Relaxed structures from a DFT study of S substituting for Co at the coincidence interface of B20 CoSi(001) with Ru(0001)

They can include metastable forms and reference structures, such as a clean host or a free molecule. Learned potentials proposed many of the starting structures, and made any amorphous part.

A periodic cell (Co63SSi64), relaxed in r2SCAN:
128
Lattice="0 8.7648 8.7648 8.7648 0 8.7648 8.7648 8.7648 0" pbc="T T T"
Co 4.95 4.904 0.459
S 9.209 9.032 1.098
Co 3.672 2.719 1.361
Co 8.072 7.133 1.38
Co 10.27 7.975 2.638
Co 1.457 3.613 2.656
Co 5.855 3.617 2.651
Si 4.987 5.762 2.695
Co 5.846 8.001 2.662
Si 9.329 10.294 2.935
Si 3.622 3.571 3.513
Co 2.765 1.417 3.567
Co 2.75 5.797 3.557
Co 7.132 5.801 3.558
Si 7.961 7.937 3.59
Co 7.108 10.201 3.574
Co 4.942 0.513 4.839
Co 0.562 4.894 4.836
Co 4.946 4.894 4.839
Co 9.322 4.891 4.847
Co 4.94 9.275 4.846
Si 5.813 2.748 4.886
Si 5.799 7.123 4.899
Si 10.189 7.114 4.907
Co 9.317 9.256 4.882
Si 10.221 11.532 4.931
Co 3.665 2.704 5.746
Co 8.044 2.699 5.745
Si 2.801 4.937 5.699
Si 7.179 4.93 5.71
Si 7.164 9.328 5.732
Si 11.567 9.315 5.716
Co 3.656 7.088 5.757
Co 8.034 7.077 5.768
Co 12.427 7.079 5.756
Co 8.045 11.474 5.754
Co 5.857 3.605 7.029
Co 10.242 3.621 7.026
Co 1.468 7.979 7.035
Co 5.847 7.996 7.038
Co 10.236 7.994 7.039
Co 14.61 8.002 7.022
Co 5.862 12.391 7.034
Co 10.235 12.377 7.041
Si 4.997 5.758 7.071
Si 9.368 5.759 7.08
Si 4.993 10.148 7.073
Si 9.366 10.145 7.089
Si 13.739 10.141 7.068
Si 9.364 14.508 7.063
Co 7.13 1.412 7.935
Si 8.014 3.547 7.901
Co 2.787 5.76 7.905
Co 7.134 5.8 7.945
Co 11.516 5.808 7.946
Si 12.375 7.946 7.896
Si 3.597 7.964 7.909
Si 7.996 7.951 7.904
Co 7.138 10.194 7.942
Co 11.512 10.19 7.945
Si 7.998 12.339 7.897
Si 12.388 12.325 7.893
Co 2.727 10.198 7.977
Co 7.145 14.602 7.959
Si 10.223 2.85 9.245
Co 4.939 4.903 9.225
Co 9.318 4.927 9.227
Co 4.991 9.282 9.206
Co 9.324 9.277 9.225
Co 13.666 9.287 9.216
Si 14.557 11.543 9.25
Co 9.319 13.646 9.231
Si 10.231 15.754 9.205
Si 5.814 7.127 9.263
Si 10.192 7.138 9.271
Si 14.568 7.146 9.268
Si 5.822 11.527 9.266
Si 10.189 11.507 9.271
Co 8.03 2.746 10.13
Si 7.165 4.953 10.089
Si 11.564 4.954 10.093
Co 3.659 7.082 10.12
Co 8.042 7.09 10.135
Co 12.426 7.09 10.141
Si 2.965 9.319 10.133
Si 7.189 9.323 10.091
Si 11.546 9.325 10.094
Si 15.756 9.42 10.108
Co 8.048 11.472 10.136
Co 12.42 11.47 10.132
Si 7.179 13.706 10.093
Si 11.569 13.688 10.093
Co 5.851 7.996 11.409
Co 10.236 8 11.417
Co 10.235 12.374 11.417
Co 14.6 12.387 11.417
Si 9.366 5.771 11.46
Si 9.369 10.144 11.46
Si 5.01 10.158 11.465
Si 13.708 10.157 11.486
Si 9.362 14.501 11.47
Si 13.744 14.528 11.461
Co 7.123 5.813 12.321
Si 12.374 7.95 12.289
Si 7.997 7.953 12.274
Co 7.138 10.191 12.319
Co 11.509 10.187 12.334
Si 8.002 12.333 12.283
Si 12.37 12.337 12.29
Si 16.726 12.377 12.293
Co 11.511 14.572 12.329
Si 12.404 16.698 12.298
Si 10.194 7.126 13.639
Co 9.324 9.268 13.597
Co 13.702 13.662 13.608
Si 10.186 11.503 13.66
Si 14.565 11.523 13.661
Si 14.571 15.894 13.65
Si 7.17 9.319 14.448
Co 8.048 7.078 14.496
Si 11.556 9.324 14.482
Co 12.424 11.465 14.53
Si 11.56 13.705 14.475
Si 15.941 13.712 14.474
Si 13.759 14.534 15.846
Si 9.346 10.104 15.85
Si 16.791 16.757 16.596
Si 12.399 12.344 16.655

A periodic cell (Co59Ru60SSi60), relaxed in r2SCAN with the first 35 atoms held:
180
Lattice="8.7644 4.3822 0 -4.3822 8.7644 0 -0.4454 -0.5317 22.0139" pbc="T T T"
Ru 6.152 5.039 18.235
Ru -1.704 7.624 18.247
Ru 2.967 8.652 18.239
Ru 4.85 10.353 18.237
Ru 2.068 1.656 18.336
Ru 1.381 4.234 18.259
Ru 0.808 6.862 18.334
Ru 5.459 7.745 18.303
Ru 2.334 11.246 18.254
Ru 4.05 3.344 18.369
Ru -1.215 5.095 18.37
Ru 0.221 9.456 18.442
Ru -0.606 2.473 18.492
Ru -0.081 -0.174 18.567
Ru 3.491 5.972 18.563
Si 1.518 5.778 20.31
Si -2.846 5.906 20.283
Si 5.727 5.969 20.322
Co 2.265 7.986 20.345
Si 1.44 10.272 20.301
Co 2.367 3.61 20.377
Co -2.054 3.701 20.404
Co 6.685 3.731 20.366
Co -2.191 8.228 20.38
Si 1.256 1.531 20.461
Si 0.102 3.701 20.8
Si 4.454 8.05 20.829
Si 0.047 8.065 20.764
Si 4.497 3.641 21.019
Co -0.761 5.935 21.112
Si -4.341 8.024 21.062
Co 3.595 10.253 21.07
Co -0.853 1.538 21.203
Co 3.602 5.895 21.247
Co -0.76 10.262 21.161
Co 1.791 5.435 0.417
Co -2.602 5.491 0.398
Co 1.793 9.829 0.395
Co 1.769 1.104 0.496
Si 2.681 3.303 0.507
Co 6.169 5.484 0.45
Si -1.707 7.718 0.456
Si 2.649 7.683 0.486
Si 7.033 7.73 0.498
Si 2.678 12.075 0.464
Si -0.354 5.508 1.232
Si 4.029 9.881 1.232
Si -0.375 1.139 1.29
Co 4.922 3.255 1.337
Si 4.035 5.502 1.306
Co 0.521 7.641 1.335
Si -0.341 9.871 1.255
Co 4.896 12.026 1.326
Co 0.526 3.278 1.366
Co 4.912 7.659 1.364
Co -1.691 4.21 2.615
Co 2.694 4.194 2.626
Co 7.075 4.186 2.606
Si -2.559 6.335 2.646
Co -1.685 8.57 2.611
Co 2.689 8.575 2.602
Si 1.822 1.955 2.683
Si 1.814 6.324 2.661
Si 6.201 6.336 2.675
Si 1.825 10.703 2.65
Co -0.432 2.003 3.534
Co 3.963 1.997 3.526
Si 0.44 4.146 3.481
Si 4.833 4.133 3.476
Co -0.428 6.378 3.523
Co 3.95 6.378 3.537
Si -3.933 8.522 3.463
Si 0.447 8.518 3.465
Si 4.821 8.528 3.476
Co 3.956 10.764 3.514
Co 1.753 1.08 4.8
Si -1.764 3.317 4.849
Co -2.634 5.467 4.799
Co 1.746 5.463 4.815
Co 6.132 5.459 4.801
Si -1.758 7.7 4.838
Si 2.617 7.694 4.84
Co 1.753 9.844 4.795
Si 2.627 12.084 4.843
Si 2.627 3.317 4.86
Si -0.387 1.128 5.66
Co 0.482 3.268 5.719
Co 4.858 3.276 5.717
Si -0.404 5.508 5.668
Si 3.986 5.498 5.673
Co 0.474 7.635 5.711
Co 4.859 7.637 5.715
Co -3.903 7.655 5.699
Si -0.383 9.896 5.662
Si 3.987 9.9 5.658
Co -1.725 4.185 6.978
Co 2.675 4.187 7.001
Co 7.064 4.203 6.969
Si -2.593 6.36 7.043
Co -1.701 8.584 6.952
Co 2.659 8.576 6.962
Si 1.805 10.748 7.025
Si 1.801 1.948 7.068
Si 1.771 6.323 7.073
Si 6.165 6.296 7.068
Si 0.405 4.143 7.83
Si -3.941 8.53 7.833
Si 0.403 8.518 7.831
Si 4.79 8.517 7.812
Co -0.443 1.968 7.891
Co 3.915 1.994 7.913
Si 4.82 4.119 7.888
Co 3.921 6.348 7.903
Co 3.903 10.795 7.888
Co -0.502 6.412 7.972
Co -2.726 5.424 9.092
Co 1.771 9.829 9.091
Co 1.862 0.993 9.204
Co 1.711 5.401 9.177
Si 2.733 7.813 9.222
Si -1.837 3.206 9.263
Co 6.186 5.367 9.263
Si 2.598 3.229 9.519
Si 2.664 12.029 9.625
Si -1.631 7.643 9.65
Co -3.826 7.628 9.912
Si -0.243 1.053 10.01
Co 4.818 3.178 10.011
Co 0.372 3.293 9.96
Si -0.758 5.228 10.012
Si 4.036 5.491 10.015
Co 4.825 7.65 10.025
Si -0.252 9.747 10.033
Si 3.93 9.895 10.081
S 1.113 6.9 10.582
Ru -1.676 3.582 11.829
Ru 3.025 4.395 11.778
Ru -2.287 6.27 11.8
Ru -0.305 8.082 11.841
Ru -2.883 8.873 11.947
Ru 1.888 9.766 11.908
Ru 0.436 5.275 12.012
Ru 2.696 7.133 12.039
Ru 3.523 1.898 12.09
Ru 1.001 2.668 12.144
Ru 5.698 3.65 12.143
Ru 7.619 5.364 12.118
Ru 5.129 6.211 12.116
Ru 3.855 11.52 12.051
Ru 4.516 8.877 12.156
Ru -1.76 7.695 14.035
Ru 0.008 -0.153 14.132
Ru -0.598 2.479 14.12
Ru 4.069 3.364 14.136
Ru -1.2 5.078 14.051
Ru 0.891 6.841 14.109
Ru 2.887 8.591 14.109
Ru 0.279 9.459 14.06
Ru 4.975 10.397 14.13
Ru 2.32 11.192 14.129
Ru 2.059 1.547 14.224
Ru 1.496 4.185 14.169
Ru 3.501 5.931 14.156
Ru 5.595 7.696 14.187
Ru 6.139 5.095 14.264
Ru 3.629 1.849 16.242
Ru 5.61 3.572 16.226
Ru 0.334 5.384 16.195
Ru -2.235 6.214 16.2
Ru -0.215 8.005 16.163
Ru 4.466 8.875 16.168
Ru 1.801 9.718 16.225
Ru 3.864 11.551 16.199
Ru -1.012 1.002 16.284
Ru 0.922 2.723 16.269
Ru -1.657 3.609 16.267
Ru 3.016 4.504 16.294
Ru 5 6.253 16.266
Ru 2.422 7.1 16.27
Ru -2.828 8.824 16.263

A periodic cell (Co59Ru60SSi60), relaxed in r2SCAN with the first 35 atoms held:
180
Lattice="8.7644 4.3822 0 -4.3822 8.7644 0 -0.4454 -0.5317 22.0139" pbc="T T T"
Ru 6.152 5.039 18.235
Ru -1.704 7.624 18.247
Ru 2.967 8.652 18.239
Ru 4.85 10.353 18.237
Ru 2.068 1.656 18.336
Ru 1.381 4.234 18.259
Ru 0.808 6.862 18.334
Ru 5.459 7.745 18.303
Ru 2.334 11.246 18.254
Ru 4.05 3.344 18.369
Ru -1.215 5.095 18.37
Ru 0.221 9.456 18.442
Ru -0.606 2.473 18.492
Ru -0.081 -0.174 18.567
Ru 3.491 5.972 18.563
Si 1.518 5.778 20.31
Si -2.846 5.906 20.283
Si 5.727 5.969 20.322
Co 2.265 7.986 20.345
Si 1.44 10.272 20.301
Co 2.367 3.61 20.377
Co -2.054 3.701 20.404
Co 6.685 3.731 20.366
Co -2.191 8.228 20.38
Si 1.256 1.531 20.461
Si 0.102 3.701 20.8
Si 4.454 8.05 20.829
Si 0.047 8.065 20.764
Si 4.497 3.641 21.019
Co -0.761 5.935 21.112
Si -4.341 8.024 21.062
Co 3.595 10.253 21.07
Co -0.853 1.538 21.203
Co 3.602 5.895 21.247
Co -0.76 10.262 21.161
Co 1.817 5.409 0.41
Co -2.576 5.467 0.391
Co 6.194 5.46 0.443
Co 1.818 9.803 0.385
Co 1.799 1.079 0.489
Si 2.706 3.279 0.503
Si -1.685 7.694 0.451
Si 2.67 7.66 0.484
Si 7.054 7.708 0.495
Si 2.701 12.051 0.459
Si -0.323 5.464 1.222
Si -0.309 9.828 1.244
Si 4.059 9.837 1.22
Si -0.344 1.097 1.279
Co 4.958 3.208 1.331
Si 4.068 5.459 1.295
Co -3.833 7.597 1.318
Co 0.556 7.592 1.331
Co 0.562 3.229 1.36
Co 4.947 7.612 1.361
Co -1.635 4.143 2.614
Co 2.75 4.128 2.621
Co 7.129 4.122 2.601
Si -2.509 6.268 2.637
Co -1.632 8.505 2.606
Co 2.746 8.51 2.598
Si 1.876 10.638 2.636
Si 1.872 1.891 2.672
Si 1.866 6.26 2.651
Si 6.253 6.273 2.668
Co -0.37 1.917 3.527
Si 0.499 4.062 3.475
Si 4.892 4.053 3.468
Co -0.366 6.284 3.513
Co 4.015 6.292 3.524
Si -3.876 8.437 3.454
Si 0.504 8.431 3.458
Si 4.883 8.443 3.472
Co -0.358 10.675 3.513
Co 4.017 10.671 3.498
Co 1.824 0.98 4.781
Si 2.699 3.211 4.834
Co -2.547 5.355 4.785
Co 1.829 5.359 4.793
Co 6.215 5.359 4.787
Si -1.683 7.589 4.813
Si 2.697 7.595 4.829
Co 1.835 9.737 4.769
Si 2.701 11.976 4.82
Si -1.683 3.217 4.85
Si -0.309 1.004 5.644
Si -0.301 9.768 5.632
Si 4.074 9.764 5.633
Co 0.559 3.146 5.707
Co 4.951 3.147 5.691
Si -0.315 5.384 5.664
Si 4.076 5.39 5.651
Co -3.815 7.51 5.662
Co 0.564 7.511 5.689
Co 4.949 7.519 5.707
Co 7.154 4.054 6.949
Co -1.591 8.426 6.911
Si 1.884 1.793 7.04
Co -1.612 4.036 6.998
Co 2.763 4.062 6.96
Si 1.891 6.212 7.044
Co 2.78 8.429 6.955
Si 1.888 10.571 7.008
Si -2.491 6.197 7.057
Si 6.276 6.184 7.062
Si 4.971 3.985 7.818
Si -3.872 8.321 7.762
Si 0.509 8.326 7.833
Si 4.902 8.369 7.835
Co 4.014 10.592 7.849
Co -0.339 1.83 7.927
Si 0.514 3.955 7.862
Co -0.378 6.218 7.905
Co 4.052 6.205 7.893
Co -0.354 10.552 7.88
Si 2.917 3.382 9.11
Co 1.818 5.282 9.14
Co -2.471 9.43 9.068
Co 1.899 9.624 9.084
Co -2.523 5.239 9.165
Co 6.269 5.222 9.232
Si -1.645 3.041 9.338
Si 2.795 7.536 9.309
Si 2.73 11.822 9.457
Si -1.562 7.432 9.709
Si -0.28 0.696 9.947
Co -3.78 7.392 9.877
Co 4.944 3.022 9.959
Si -0.39 5.196 9.972
Co 0.696 7.353 9.966
Co 4.955 7.523 10.001
Si -0.135 9.546 10.029
Si 4.016 9.716 10.03
Si 4.117 5.35 10.086
S 1.904 2.144 10.542
Ru -1.701 3.717 11.628
Ru -2.339 6.309 11.914
Ru -2.912 8.881 11.899
Ru 1.824 9.825 11.853
Ru 3.595 1.956 12.021
Ru 2.966 4.566 12.017
Ru 2.38 7.194 11.969
Ru 3.832 11.569 12.033
Ru 5.65 3.707 12.115
Ru 0.456 5.447 12.069
Ru 7.579 5.458 12.055
Ru 5.092 6.277 12.125
Ru -0.249 8.053 12.088
Ru 4.474 8.863 12.128
Ru 0.828 2.869 12.254
Ru -0.02 -0.098 14.092
Ru 4.052 3.398 14.136
Ru -1.215 5.105 14.091
Ru 3.458 6.011 14.129
Ru -1.825 7.754 14.078
Ru 2.853 8.627 14.074
Ru 0.257 9.532 14.107
Ru 4.921 10.42 14.107
Ru 2.291 11.243 14.111
Ru 2.021 1.607 14.198
Ru -0.709 2.511 14.186
Ru 1.445 4.281 14.224
Ru 0.855 6.898 14.156
Ru 5.578 7.735 14.192
Ru 6.113 5.133 14.253
Ru 3.604 1.883 16.24
Ru 5.596 3.596 16.216
Ru 0.309 5.416 16.224
Ru -2.273 6.241 16.194
Ru -0.235 8.041 16.202
Ru 4.441 8.897 16.163
Ru 1.798 9.746 16.21
Ru 3.85 11.577 16.19
Ru -1.03 1.015 16.294
Ru 0.902 2.748 16.275
Ru -1.685 3.64 16.28
Ru 3.014 4.535 16.302
Ru 4.983 6.273 16.266
Ru 2.408 7.135 16.266
Ru -2.856 8.857 16.267

A periodic cell (Co59Ru60SSi60), relaxed in r2SCAN with the first 35 atoms held:
180
Lattice="8.7644 4.3822 0 -4.3822 8.7644 0 -0.4454 -0.5317 22.0139" pbc="T T T"
Ru 6.152 5.039 18.235
Ru -1.704 7.624 18.247
Ru 2.967 8.652 18.239
Ru 4.85 10.353 18.237
Ru 2.068 1.656 18.336
Ru 1.381 4.234 18.259
Ru 0.808 6.862 18.334
Ru 5.459 7.745 18.303
Ru 2.334 11.246 18.254
Ru 4.05 3.344 18.369
Ru -1.215 5.095 18.37
Ru 0.221 9.456 18.442
Ru -0.606 2.473 18.492
Ru -0.081 -0.174 18.567
Ru 3.491 5.972 18.563
Si 1.518 5.778 20.31
Si -2.846 5.906 20.283
Si 5.727 5.969 20.322
Co 2.265 7.986 20.345
Si 1.44 10.272 20.301
Co 2.367 3.61 20.377
Co -2.054 3.701 20.404
Co 6.685 3.731 20.366
Co -2.191 8.228 20.38
Si 1.256 1.531 20.461
Si 0.102 3.701 20.8
Si 4.454 8.05 20.829
Si 0.047 8.065 20.764
Si 4.497 3.641 21.019
Co -0.761 5.935 21.112
Si -4.341 8.024 21.062
Co 3.595 10.253 21.07
Co -0.853 1.538 21.203
Co 3.602 5.895 21.247
Co -0.76 10.262 21.161
Co 1.805 5.44 0.413
Co -2.587 5.497 0.393
Co 6.182 5.489 0.445
Co 1.809 9.834 0.388
Co 1.783 1.109 0.491
Si 2.695 3.31 0.503
Si -1.693 7.725 0.45
Si 2.665 7.69 0.483
Si 7.048 7.737 0.494
Si 2.692 12.083 0.459
Si -0.335 5.517 1.226
Si -0.322 9.88 1.249
Si 4.048 9.889 1.223
Si -0.356 1.149 1.285
Co 4.94 3.264 1.33
Si 4.055 5.511 1.3
Co -3.851 7.653 1.32
Co 0.54 7.651 1.327
Co 0.544 3.286 1.358
Co 4.931 7.668 1.354
Co -1.662 4.219 2.606
Co 2.722 4.204 2.616
Co 7.103 4.197 2.596
Si -2.529 6.347 2.631
Si 1.842 6.336 2.648
Co -1.66 8.582 2.599
Co 2.721 8.585 2.59
Si 1.855 10.714 2.633
Si 1.849 1.969 2.671
Si 6.232 6.349 2.665
Co -0.399 2.019 3.526
Co 3.991 2.012 3.507
Si 4.866 4.147 3.466
Si 0.471 4.16 3.471
Co -0.397 6.392 3.507
Co 3.985 6.391 3.518
Si -3.903 8.539 3.454
Si 0.477 8.533 3.45
Si 4.859 8.54 3.463
Co 3.988 10.777 3.495
Co 1.786 1.104 4.785
Si -1.723 3.329 4.849
Si 2.667 3.335 4.846
Co -2.587 5.485 4.777
Co 1.785 5.476 4.795
Co 6.176 5.475 4.786
Si -1.72 7.722 4.819
Si 2.664 7.709 4.825
Co 1.797 9.853 4.768
Si 2.668 12.1 4.821
Si 4.032 5.517 5.646
Si -0.346 9.918 5.637
Si 4.043 9.905 5.621
Si -0.35 1.162 5.667
Co 0.52 3.288 5.716
Co 4.905 3.289 5.698
Si -0.359 5.539 5.652
Co -3.865 7.688 5.684
Co 0.523 7.668 5.686
Co 4.911 7.652 5.696
Co -1.655 8.618 6.92
Co 2.729 8.582 6.941
Si 1.855 1.975 7.047
Co -1.673 4.221 6.964
Co 2.72 4.213 6.981
Co 7.08 4.223 6.964
Si -2.537 6.389 7.018
Si 1.827 6.36 7.045
Si 1.832 10.71 6.976
Si 6.2 6.318 7.115
Si 0.465 4.191 7.812
Si 0.449 8.526 7.821
Si 4.858 8.538 7.82
Si -3.913 8.587 7.816
Co 4.003 10.755 7.803
Co -0.406 2.027 7.936
Co 3.973 2.017 7.907
Si 4.883 4.208 7.852
Co -0.444 6.431 7.873
Co 3.999 6.38 7.87
Co -2.632 5.512 9.116
Co 1.761 5.474 9.145
Co 1.817 9.839 9.078
Si 2.66 12.016 9.077
Co 1.943 1.004 9.174
Si -1.728 3.37 9.264
Si 2.72 7.769 9.272
Si 2.664 3.312 9.399
Si -1.682 7.671 9.722
Co 4.906 3.221 9.947
Co 0.616 7.576 9.945
Co -3.934 7.705 9.896
Co 0.47 3.431 9.981
Si -0.542 5.485 9.964
Si 3.888 5.654 9.969
Co 4.891 7.747 9.985
Si -0.231 9.725 10.035
Si -0.025 1.223 10.113
Si 3.945 9.948 10.06
S 6.18 4.966 10.538
Ru 2.963 4.383 11.687
Ru -1.687 3.592 11.797
Ru -2.291 6.243 11.85
Ru 2.413 7.108 11.895
Ru -2.855 8.855 11.945
Ru 1.864 9.735 11.887
Ru 0.471 5.331 12.017
Ru 3.535 1.875 12.084
Ru 5.031 6.228 12.065
Ru -0.253 8.012 12.1
Ru 4.476 8.841 12.13
Ru 3.871 11.456 12.092
Ru 0.954 2.654 12.17
Ru 7.696 5.333 12.162
Ru 5.62 3.559 12.254
Ru -0.635 2.477 14.144
Ru -1.194 5.06 14.052
Ru 3.448 5.94 14.124
Ru 0.873 6.83 14.106
Ru -1.807 7.686 14.102
Ru 2.867 8.546 14.068
Ru 0.27 9.494 14.101
Ru 4.956 10.365 14.13
Ru 0.02 -0.187 14.168
Ru 2.043 1.537 14.217
Ru 3.999 3.356 14.174
Ru 1.473 4.191 14.168
Ru 5.586 7.686 14.156
Ru 2.351 11.155 14.163
Ru 6.117 5.091 14.271
Ru 5.596 3.567 16.226
Ru 0.326 5.376 16.204
Ru -2.248 6.199 16.203
Ru -0.217 7.999 16.181
Ru 4.455 8.856 16.162
Ru 1.808 9.702 16.216
Ru 3.87 11.541 16.225
Ru -1.017 0.993 16.291
Ru 3.609 1.852 16.252
Ru 0.914 2.724 16.27
Ru -1.675 3.603 16.287
Ru 3.001 4.513 16.292
Ru 4.979 6.254 16.263
Ru 2.412 7.099 16.263
Ru -2.837 8.826 16.28

A periodic cell (Co59Ru60SSi60), relaxed in r2SCAN with the first 35 atoms held:
180
Lattice="8.7644 4.3822 0 -4.3822 8.7644 0 -0.4454 -0.5317 22.0139" pbc="T T T"
Ru 6.152 5.039 18.235
Ru -1.704 7.624 18.247
Ru 2.967 8.652 18.239
Ru 4.85 10.353 18.237
Ru 2.068 1.656 18.336
Ru 1.381 4.234 18.259
Ru 0.808 6.862 18.334
Ru 5.459 7.745 18.303
Ru 2.334 11.246 18.254
Ru 4.05 3.344 18.369
Ru -1.215 5.095 18.37
Ru 0.221 9.456 18.442
Ru -0.606 2.473 18.492
Ru -0.081 -0.174 18.567
Ru 3.491 5.972 18.563
Si 1.518 5.778 20.31
Si -2.846 5.906 20.283
Si 5.727 5.969 20.322
Co 2.265 7.986 20.345
Si 1.44 10.272 20.301
Co 2.367 3.61 20.377
Co -2.054 3.701 20.404
Co 6.685 3.731 20.366
Co -2.191 8.228 20.38
Si 1.256 1.531 20.461
Si 0.102 3.701 20.8
Si 4.454 8.05 20.829
Si 0.047 8.065 20.764
Si 4.497 3.641 21.019
Co -0.761 5.935 21.112
Si -4.341 8.024 21.062
Co 3.595 10.253 21.07
Co -0.853 1.538 21.203
Co 3.602 5.895 21.247
Co -0.76 10.262 21.161
Co -2.583 5.525 0.4
Co 1.808 5.468 0.418
Co 1.814 9.864 0.396
Co 1.785 1.137 0.496
Si 2.701 3.339 0.507
Si -1.708 3.384 0.499
Co 6.183 5.514 0.451
Si 2.676 7.721 0.487
Si -1.686 7.756 0.456
Si 2.698 12.114 0.469
Si -0.328 5.567 1.234
Si 4.055 9.941 1.232
Si -0.351 1.197 1.294
Co 4.942 3.314 1.342
Si 4.062 5.561 1.311
Co -3.849 7.705 1.331
Co 0.545 7.704 1.332
Si -0.315 9.931 1.258
Co 0.546 3.335 1.365
Co 4.934 7.719 1.361
Co -1.659 4.287 2.609
Co 2.728 4.27 2.621
Co 7.105 4.266 2.609
Si -2.522 6.417 2.637
Co -1.653 8.65 2.605
Co 2.726 8.654 2.595
Si 1.864 10.786 2.648
Si 1.857 2.036 2.678
Si 1.853 6.406 2.653
Si 6.236 6.417 2.673
Co -0.397 2.108 3.532
Co 3.998 2.102 3.517
Si 0.484 4.249 3.476
Si 4.875 4.238 3.482
Co -0.39 6.483 3.509
Co 3.991 6.483 3.528
Si -3.895 8.628 3.464
Si 0.493 8.626 3.457
Si 4.864 8.632 3.47
Co 3.992 10.871 3.51
Co 1.795 1.206 4.803
Si -1.72 3.44 4.847
Co -2.588 5.594 4.79
Co 1.806 5.587 4.807
Co 6.17 5.593 4.817
Si -1.703 7.836 4.832
Si 2.679 7.827 4.838
Co 1.805 9.973 4.796
Si 2.682 3.445 4.86
Si 2.674 12.217 4.855
Si -0.335 5.665 5.648
Si -0.346 1.285 5.674
Co 0.535 3.416 5.721
Co 4.912 3.422 5.728
Si 4.044 5.655 5.682
Co -3.863 7.826 5.707
Co 0.54 7.798 5.688
Co 4.908 7.785 5.723
Si -0.327 10.043 5.652
Si 4.047 10.059 5.657
Co 2.747 8.747 6.948
Co -1.675 4.371 6.95
Co 2.752 4.358 7.004
Co 7.104 4.38 6.984
Si -2.517 6.552 6.988
Co -1.64 8.753 6.954
Si 1.871 10.902 7.048
Si 1.858 2.106 7.055
Si 1.873 6.522 7.06
Si 6.2 6.482 7.128
Si 0.518 4.367 7.797
Co -0.388 6.598 7.842
Si 0.524 8.71 7.793
Si 4.842 8.744 7.818
Co 3.99 2.141 7.89
Co -0.401 2.182 7.905
Si 4.883 4.286 7.894
Si -3.903 8.731 7.86
Co 3.972 11.002 7.89
Co 3.98 6.609 7.984
Co -2.577 5.72 9.047
Si -1.548 3.707 9.132
Co 1.92 9.984 9.138
Co 1.907 1.215 9.21
Co 1.808 5.634 9.158
Co 6.149 5.54 9.317
Si 2.629 3.444 9.36
Si -1.623 7.87 9.483
Si 2.839 7.901 9.54
Si 7.052 3.437 9.795
Co 0.659 7.811 9.892
Si -0.193 1.393 10.025
Co 4.79 3.314 10.011
Co 0.474 3.603 10.003
Si 3.883 5.521 10.036
Si -0.453 5.76 10.018
Co -3.801 7.905 9.979
Si -0.212 9.873 9.981
Si 4.112 10.154 10.022
S 5.685 7.485 10.558
Ru -2.259 6.19 11.821
Ru 2.378 7.014 11.838
Ru 1.786 9.619 11.846
Ru 2.965 4.325 11.876
Ru 4.399 8.781 11.911
Ru -1.466 3.522 12.011
Ru 7.634 5.211 12.034
Ru -2.832 8.802 12.041
Ru 3.519 1.808 12.078
Ru 0.432 5.238 12.104
Ru 5.055 6.04 12.085
Ru -0.262 7.917 12.077
Ru 3.818 11.407 12.067
Ru 0.969 2.586 12.151
Ru 5.682 3.529 12.171
Ru 2.889 8.491 14.035
Ru -0.607 2.372 14.147
Ru 4.05 3.304 14.147
Ru -1.219 5.021 14.087
Ru 3.43 5.894 14.111
Ru 0.866 6.799 14.119
Ru -1.819 7.633 14.11
Ru -4.374 8.549 14.139
Ru 0.258 9.42 14.082
Ru 4.945 10.259 14.062
Ru 2.319 11.107 14.148
Ru 2.047 1.501 14.235
Ru 1.475 4.125 14.2
Ru 6.143 5.026 14.232
Ru 5.557 7.643 14.15
Ru 5.602 3.545 16.22
Ru 0.33 5.353 16.207
Ru -2.269 6.172 16.216
Ru 4.989 6.223 16.242
Ru -0.227 7.973 16.177
Ru 4.444 8.834 16.157
Ru 1.807 9.664 16.203
Ru 3.869 11.495 16.184
Ru 3.623 1.825 16.252
Ru 0.911 2.691 16.283
Ru -1.674 3.565 16.27
Ru 3.012 4.479 16.278
Ru 7.74 5.335 16.296
Ru 2.419 7.076 16.269
Ru -2.845 8.798 16.288
